Relaxed surfaces of Sb8Ni8Mg18ZnGaTe12 (Pm)

Miller indices refer to the conventional cell with roughly a = 7.3 Å, b = 4.2 Å, c = 34.6 Å, beta = 94.1°. A slab's termination, or an adsorbate's site, needn't be the most stable one. Unless it was free, the lattice is the bulk crystal's, which may come from another functional.

A (001) slab (2 Ga, 36 Mg, 16 Ni, 16 Sb, 24 Te and 2 Zn atoms), relaxed in RPBE with the first 80 atoms held:
96
Lattice="7.4511 0 0 0 8.6055 0 0 0 49.5136" pbc="T T F"
Sb 3.765 2.151 10.815
Sb 3.765 6.454 10.815
Sb 7.401 0 10.867
Sb 7.401 4.303 10.867
Mg 2.476 0 12.546
Mg 2.476 4.303 12.546
Mg 6.206 2.151 12.606
Mg 6.206 6.454 12.606
Ni 3.715 2.151 13.442
Ni 3.715 6.454 13.442
Ni 7.448 0 13.472
Ni 7.448 4.303 13.472
Sb 4.956 0 14.405
Sb 1.242 2.151 14.404
Sb 4.956 4.303 14.405
Sb 1.242 6.454 14.404
Mg 7.447 0 16.147
Mg 3.72 2.151 16.141
Mg 7.447 4.303 16.147
Mg 3.72 6.454 16.141
Ni 4.96 0 17.075
Ni 1.239 2.151 17.08
Ni 4.96 4.303 17.075
Ni 1.239 6.454 17.08
Sb 2.483 0 17.976
Sb 6.207 2.151 17.975
Sb 2.483 4.303 17.976
Sb 6.207 6.454 17.975
Mg 4.966 0 19.748
Mg 1.242 2.151 19.749
Mg 4.966 4.303 19.748
Mg 1.242 6.454 19.749
Ni 2.483 0 20.742
Ni 6.209 2.151 20.736
Ni 2.483 4.303 20.742
Ni 6.209 6.454 20.736
Sb 0.002 0 21.505
Sb 3.729 2.151 21.507
Sb 0.002 4.303 21.505
Sb 3.729 6.454 21.507
Mg 2.489 0 23.43
Mg 6.216 2.151 23.426
Mg 2.489 4.303 23.43
Mg 6.216 6.454 23.426
Te 4.972 0 25.102
Te 1.246 2.151 25.103
Te 4.972 4.303 25.102
Te 1.246 6.454 25.103
Mg 2.49 0 26.861
Mg 6.214 2.151 26.859
Mg 2.49 4.303 26.861
Mg 6.214 6.454 26.859
Te 0.006 0 28.569
Te 3.731 2.151 28.57
Te 0.006 4.303 28.569
Te 3.731 6.454 28.57
Mg 2.489 0 30.323
Mg 6.216 2.151 30.321
Mg 2.489 4.303 30.323
Mg 6.216 6.454 30.321
Te 4.974 0 32.033
Te 1.248 2.151 32.034
Te 4.974 4.303 32.033
Te 1.248 6.454 32.034
Mg 2.491 0 33.786
Mg 6.215 2.151 33.784
Mg 2.491 4.303 33.786
Mg 6.215 6.454 33.784
Te 0.007 0 35.498
Te 3.731 2.151 35.496
Te 0.007 4.303 35.498
Te 3.731 6.454 35.496
Mg 2.49 0 37.249
Mg 6.216 2.151 37.248
Mg 2.49 4.303 37.249
Mg 6.216 6.454 37.248
Te 4.974 0 38.954
Te 1.247 2.151 38.964
Te 4.974 4.303 38.954
Te 1.247 6.454 38.964
Te 6.282 5.955 7.326
Te 2.397 8.286 7.256
Ga 1.482 5.891 8.363
Zn 4.692 7.893 8.525
Zn 4.977 4.293 9.138
Ga 1.242 2.152 9.198
Ni 2.479 0.062 9.823
Ni 2.468 4.261 9.849
Ni 6.249 6.495 9.902
Ni 6.271 2.163 9.996
Mg 2.574 0.132 40.421
Mg 6.295 6.321 40.42
Mg 4.901 3.165 41.52
Mg 1.175 3.287 41.53
Te 3.003 1.599 42.803
Te 6.722 4.854 42.803

A (001) slab (2 Ga, 36 Mg, 16 Ni, 16 Sb, 24 Te and 2 Zn atoms), relaxed in RPBE with the first 86 atoms held:
96
Lattice="7.4511 0 0 0 8.6055 0 0 0 49.5136" pbc="T T F"
Te 2.397 8.286 6.006
Te 6.282 5.955 6.076
Ga 1.482 5.891 7.113
Zn 4.692 7.893 7.275
Ga 1.242 2.152 7.948
Zn 4.977 4.293 7.888
Ni 2.479 0.062 8.573
Ni 2.468 4.261 8.599
Ni 6.271 2.163 8.746
Ni 6.249 6.495 8.652
Sb 7.401 0 9.617
Sb 3.765 2.151 9.565
Sb 7.401 4.303 9.617
Sb 3.765 6.454 9.565
Mg 2.476 0 11.296
Mg 2.476 4.303 11.296
Mg 6.206 2.151 11.356
Mg 6.206 6.454 11.356
Ni 7.448 0 12.222
Ni 3.715 2.151 12.192
Ni 7.448 4.303 12.222
Ni 3.715 6.454 12.192
Sb 4.956 0 13.155
Sb 1.242 2.151 13.154
Sb 4.956 4.303 13.155
Sb 1.242 6.454 13.154
Mg 7.447 0 14.897
Mg 3.72 2.151 14.891
Mg 7.447 4.303 14.897
Mg 3.72 6.454 14.891
Ni 4.96 0 15.825
Ni 1.239 2.151 15.83
Ni 4.96 4.303 15.825
Ni 1.239 6.454 15.83
Sb 2.483 0 16.726
Sb 6.207 2.151 16.725
Sb 2.483 4.303 16.726
Sb 6.207 6.454 16.725
Mg 4.966 0 18.498
Mg 1.242 2.151 18.499
Mg 4.966 4.303 18.498
Mg 1.242 6.454 18.499
Ni 2.483 0 19.492
Ni 6.209 2.151 19.486
Ni 2.483 4.303 19.492
Ni 6.209 6.454 19.486
Sb 0.002 0 20.255
Sb 3.729 2.151 20.257
Sb 0.002 4.303 20.255
Sb 3.729 6.454 20.257
Mg 2.489 0 22.18
Mg 6.216 2.151 22.176
Mg 2.489 4.303 22.18
Mg 6.216 6.454 22.176
Te 4.972 0 23.852
Te 1.246 2.151 23.853
Te 4.972 4.303 23.852
Te 1.246 6.454 23.853
Mg 2.49 0 25.611
Mg 6.214 2.151 25.609
Mg 2.49 4.303 25.611
Mg 6.214 6.454 25.609
Te 0.006 0 27.319
Te 3.731 2.151 27.32
Te 0.006 4.303 27.319
Te 3.731 6.454 27.32
Mg 2.489 0 29.073
Mg 6.216 2.151 29.071
Mg 2.489 4.303 29.073
Mg 6.216 6.454 29.071
Te 4.974 0 30.783
Te 1.248 2.151 30.784
Te 4.974 4.303 30.783
Te 1.248 6.454 30.784
Mg 2.491 0 32.536
Mg 6.215 2.151 32.534
Mg 2.491 4.303 32.536
Mg 6.215 6.454 32.534
Te 0.007 0 34.248
Te 3.731 2.151 34.246
Te 0.007 4.303 34.248
Te 3.731 6.454 34.246
Mg 2.49 0 35.999
Mg 6.216 2.151 35.998
Mg 2.49 4.303 35.999
Mg 6.216 6.454 35.998
Te 1.175 2.217 37.57
Te 4.901 4.237 37.569
Te 1.331 6.485 37.917
Te 5.056 8.575 37.916
Mg 2.515 0.229 39.182
Mg 6.241 6.225 39.181
Mg 4.933 2.977 40.108
Mg 1.207 3.476 40.11
Te 2.893 1.734 41.497
Te 6.617 4.719 41.496

A (001) slab with H added as an adsorbate (2 Ga, 1 H, 36 Mg, 16 Ni, 16 Sb, 24 Te and 2 Zn atoms), relaxed in RPBE with the first 86 atoms held:
97
Lattice="7.4511 0 0 0 8.6055 0 0 0 49.5136" pbc="T T F"
Te 3.003 1.599 5.46
Te 6.722 4.854 5.461
Mg 4.901 3.165 6.743
Mg 1.175 3.287 6.734
Mg 2.574 0.132 7.843
Mg 6.295 6.321 7.843
Te 4.974 0 9.31
Te 1.247 2.151 9.3
Te 4.974 4.303 9.31
Te 1.247 6.454 9.3
Mg 2.49 0 11.014
Mg 6.216 2.151 11.016
Mg 2.49 4.303 11.014
Mg 6.216 6.454 11.016
Te 0.007 0 12.766
Te 3.731 2.151 12.768
Te 0.007 4.303 12.766
Te 3.731 6.454 12.768
Mg 2.491 0 14.478
Mg 6.215 2.151 14.479
Mg 2.491 4.303 14.478
Mg 6.215 6.454 14.479
Te 4.974 0 16.23
Te 1.248 2.151 16.23
Te 4.974 4.303 16.23
Te 1.248 6.454 16.23
Mg 2.489 0 17.941
Mg 6.216 2.151 17.943
Mg 2.489 4.303 17.941
Mg 6.216 6.454 17.943
Te 0.006 0 19.694
Te 3.731 2.151 19.694
Te 0.006 4.303 19.694
Te 3.731 6.454 19.694
Mg 2.49 0 21.403
Mg 6.214 2.151 21.405
Mg 2.49 4.303 21.403
Mg 6.214 6.454 21.405
Te 4.972 0 23.162
Te 1.246 2.151 23.161
Te 4.972 4.303 23.162
Te 1.246 6.454 23.161
Mg 2.489 0 24.834
Mg 6.216 2.151 24.837
Mg 2.489 4.303 24.834
Mg 6.216 6.454 24.837
Sb 0.002 0 26.758
Sb 3.729 2.151 26.757
Sb 0.002 4.303 26.758
Sb 3.729 6.454 26.757
Ni 2.483 0 27.521
Ni 6.209 2.151 27.528
Ni 2.483 4.303 27.521
Ni 6.209 6.454 27.528
Mg 4.966 0 28.516
Mg 1.242 2.151 28.514
Mg 4.966 4.303 28.516
Mg 1.242 6.454 28.514
Sb 2.483 0 30.287
Sb 6.207 2.151 30.289
Sb 2.483 4.303 30.287
Sb 6.207 6.454 30.289
Ni 4.96 0 31.188
Ni 1.239 2.151 31.183
Ni 4.96 4.303 31.188
Ni 1.239 6.454 31.183
Mg 7.447 0 32.116
Mg 3.72 2.151 32.122
Mg 7.447 4.303 32.116
Mg 3.72 6.454 32.122
Sb 4.956 0 33.858
Sb 1.242 2.151 33.859
Sb 4.956 4.303 33.858
Sb 1.242 6.454 33.859
Ni 7.448 0 34.791
Ni 3.715 2.151 34.822
Ni 7.448 4.303 34.791
Ni 3.715 6.454 34.822
Mg 2.476 0 35.718
Mg 6.206 2.151 35.657
Mg 2.476 4.303 35.718
Mg 6.206 6.454 35.657
Sb 7.401 0 37.397
Sb 3.765 2.151 37.449
Sb 7.401 4.303 37.397
Sb 3.765 6.454 37.449
Ni 6.279 2.205 38.284
Ni 6.239 6.507 38.414
Ni 2.496 8.542 38.403
Ni 2.362 4.329 38.544
Ga 1.269 2.114 39.14
Zn 4.87 4.312 39.237
Ga 1.173 6.427 39.319
H 3.143 4.327 39.905
Zn 4.488 7.845 39.879
Te 2.159 0.051 40.998
Te 6.107 6.041 41.005

A (001) slab (2 Ga, 36 Mg, 16 Ni, 16 Sb, 24 Te and 2 Zn atoms), relaxed in RPBE with the first 86 atoms held:
96
Lattice="7.4511 0 0 0 8.6055 0 0 0 49.5136" pbc="T T F"
Te 3.003 1.599 5.46
Te 6.722 4.854 5.461
Mg 4.901 3.165 6.743
Mg 1.175 3.287 6.734
Mg 2.574 0.132 7.843
Mg 6.295 6.321 7.843
Te 4.974 0 9.31
Te 1.247 2.151 9.3
Te 4.974 4.303 9.31
Te 1.247 6.454 9.3
Mg 2.49 0 11.014
Mg 6.216 2.151 11.016
Mg 2.49 4.303 11.014
Mg 6.216 6.454 11.016
Te 0.007 0 12.766
Te 3.731 2.151 12.768
Te 0.007 4.303 12.766
Te 3.731 6.454 12.768
Mg 2.491 0 14.478
Mg 6.215 2.151 14.479
Mg 2.491 4.303 14.478
Mg 6.215 6.454 14.479
Te 4.974 0 16.23
Te 1.248 2.151 16.23
Te 4.974 4.303 16.23
Te 1.248 6.454 16.23
Mg 2.489 0 17.941
Mg 6.216 2.151 17.943
Mg 2.489 4.303 17.941
Mg 6.216 6.454 17.943
Te 0.006 0 19.694
Te 3.731 2.151 19.694
Te 0.006 4.303 19.694
Te 3.731 6.454 19.694
Mg 2.49 0 21.403
Mg 6.214 2.151 21.405
Mg 2.49 4.303 21.403
Mg 6.214 6.454 21.405
Te 4.972 0 23.162
Te 1.246 2.151 23.161
Te 4.972 4.303 23.162
Te 1.246 6.454 23.161
Mg 2.489 0 24.834
Mg 6.216 2.151 24.837
Mg 2.489 4.303 24.834
Mg 6.216 6.454 24.837
Sb 0.002 0 26.758
Sb 3.729 2.151 26.757
Sb 0.002 4.303 26.758
Sb 3.729 6.454 26.757
Ni 2.483 0 27.521
Ni 6.209 2.151 27.528
Ni 2.483 4.303 27.521
Ni 6.209 6.454 27.528
Mg 4.966 0 28.516
Mg 1.242 2.151 28.514
Mg 4.966 4.303 28.516
Mg 1.242 6.454 28.514
Sb 2.483 0 30.287
Sb 6.207 2.151 30.289
Sb 2.483 4.303 30.287
Sb 6.207 6.454 30.289
Ni 4.96 0 31.188
Ni 1.239 2.151 31.183
Ni 4.96 4.303 31.188
Ni 1.239 6.454 31.183
Mg 7.447 0 32.116
Mg 3.72 2.151 32.122
Mg 7.447 4.303 32.116
Mg 3.72 6.454 32.122
Sb 4.956 0 33.858
Sb 1.242 2.151 33.859
Sb 4.956 4.303 33.858
Sb 1.242 6.454 33.859
Ni 7.448 0 34.791
Ni 3.715 2.151 34.822
Ni 7.448 4.303 34.791
Ni 3.715 6.454 34.822
Mg 2.476 0 35.718
Mg 6.206 2.151 35.657
Mg 2.476 4.303 35.718
Mg 6.206 6.454 35.657
Sb 7.401 0 37.397
Sb 3.765 2.151 37.449
Sb 7.401 4.303 37.397
Sb 3.765 6.454 37.449
Ni 6.293 2.185 38.264
Ni 2.406 4.305 38.385
Ni 6.272 6.525 38.417
Ni 2.514 8.555 38.387
Ga 1.275 2.125 39.125
Zn 4.924 4.292 39.108
Ga 1.223 6.376 39.319
Zn 4.449 7.797 39.898
Te 2.137 0.064 40.978
Te 6.022 5.947 40.98
